Relaxed structures from a DFT study of the aqueous cleavage of the Si-O bond of Si(OH)2F-OSi(OH)3 (a cluster model of SiO2) by HF2⁻ with NH4⁺; 3 further explicit waters, its parts already together

They can include metastable forms and fragments. Learned potentials proposed many of the starting structures.

The reactants' complex (3 F, 16 H, 1 N, 9 O and 2 Si atoms, singlet), relaxed in B3LYP-D4 in a continuum of water:
31
pbc="F F F"
O -0.527 3.589 -0.181
Si -0.47 1.988 -0.514
O 0.269 1.655 -1.921
O -1.997 1.416 -0.549
O 0.333 1.343 0.75
Si 1.58 0.581 1.439
O 1.338 -1.018 1.481
O 3.001 0.933 0.747
F 1.693 1.148 2.938
F -1.006 -1.905 1.673
F -2.371 -0.741 -1.854
N -2.56 0.221 2.004
O -1.084 -2.397 -0.784
O 1.586 -2.112 -1.088
O 2.607 0.308 -1.865
H -1.042 4.169 -0.761
H 2.085 -2.936 -1.205
H -2.169 0.585 -1.092
H 0.398 -1.378 1.615
H 3.056 0.756 -0.226
H 1.15 1.202 -1.952
H -3.533 -0.028 2.205
H -2.505 0.738 1.103
H -2.207 0.819 2.759
H -1.966 -0.651 1.927
H -1.102 -2.221 0.221
H -1.696 -1.591 -1.311
H 1.675 -1.877 -0.136
H -0.125 -2.321 -1.039
H 3.242 0.367 -2.595
H 2.345 -0.641 -1.786

The products' complex (3 F, 16 H, 1 N, 9 O and 2 Si atoms, singlet), relaxed in B3LYP-D4 in a continuum of water:
31
pbc="F F F"
O 0.347 2.05 -2.097
Si 1.643 1.383 -1.371
O 1.922 -0.159 -1.827
O 2.885 2.336 -1.863
O 1.448 1.471 0.257
Si -1.039 -2.017 -0.364
O 0.619 -1.893 -0.266
O -2.007 -0.657 -0.382
F -1.735 -3.5 -0.429
F -0.913 -2.042 -2.074
F -1.201 -2.076 1.35
N -1.19 1.442 1.318
O 1.833 -0.641 1.877
O -1.665 0.441 -2.94
O -0.447 -0.446 3.367
H -0.387 1.469 -2.416
H 1.444 -0.87 -1.321
H 3.739 2.239 -1.417
H 1.006 -1.648 0.604
H -2.108 -0.233 -1.259
H -2.229 0.698 -3.686
H -0.251 1.666 0.931
H -0.837 -1.143 2.798
H -1.772 2.283 1.371
H -1.064 1.024 2.256
H 2.665 -0.887 2.308
H 1.158 -0.553 2.593
H 1.716 0.711 0.838
H -1.34 -0.457 -3.137
H -0.613 -0.717 4.282
H -1.628 0.725 0.698

An intermediate (3 F, 16 H, 1 N, 9 O and 2 Si atoms, singlet), relaxed in B3LYP-D4 in a continuum of water:
31
pbc="F F F"
O 2.455 -1.315 -0.939
Si 1.624 0.089 -0.928
O 0.445 -0.021 -2.064
O 2.689 1.292 -1.266
O 0.992 0.492 0.499
Si 0.286 0.151 1.953
O -1.396 -0.024 1.957
O 1.223 0.01 3.322
F 0.399 -1.543 1.736
F 0.08 1.867 2.257
F -1.735 1.322 -1.586
N -0.614 3.229 -0.077
O -2.488 -0.626 -0.352
O -1.126 -2.334 -1.71
O 0.857 -3.404 -0.124
H 1.97 -2.147 -0.727
H -0.531 -1.631 -2.054
H 3.166 1.258 -2.108
H -1.869 0.795 2.174
H 1.378 0.851 3.776
H -0.36 0.555 -1.954
H -1.234 4.029 0.082
H -1.099 2.506 -0.673
H 0.232 3.555 -0.558
H -0.345 2.805 0.832
H -2.089 -0.5 0.567
H -2.215 0.245 -0.891
H -0.525 -2.885 -1.158
H -1.983 -1.392 -0.816
H 1.144 -4.298 0.116
H 0.671 -2.932 0.715

An intermediate (3 F, 16 H, 1 N, 9 O and 2 Si atoms, singlet), relaxed in B3LYP-D4 in a continuum of water:
31
pbc="F F F"
O 3.027 -1.352 1.584
Si 1.731 -0.383 1.366
O 2.176 1.184 1.115
O 0.835 -0.46 2.695
O 0.824 -0.88 0.055
Si 1.268 -0.792 -1.818
O 2.799 -0.49 -1.26
O 0.145 0.393 -2.049
F 1.721 -0.857 -3.43
F 0.677 -2.31 -1.882
F -1.665 -0.565 2.644
N -2.416 1.282 0.865
O -1.36 -1.979 0.496
O -0.001 2.371 -0.153
O -2.504 -0.448 -1.492
H 3.614 -1.449 0.817
H 2.867 1.329 0.449
H -0.184 -0.478 2.692
H 3.472 -0.345 -1.941
H 0.039 1.077 -1.343
H -3.07 -0.715 -2.232
H -1.572 1.825 0.595
H -3.165 1.913 1.164
H -2.167 0.608 1.638
H -2.716 0.741 0.036
H -1.928 -1.569 -0.197
H -1.615 -1.537 1.353
H 0.801 2.167 0.376
H 0.125 3.268 -0.499
H -0.109 -1.376 0.244
H -1.648 -0.173 -1.887
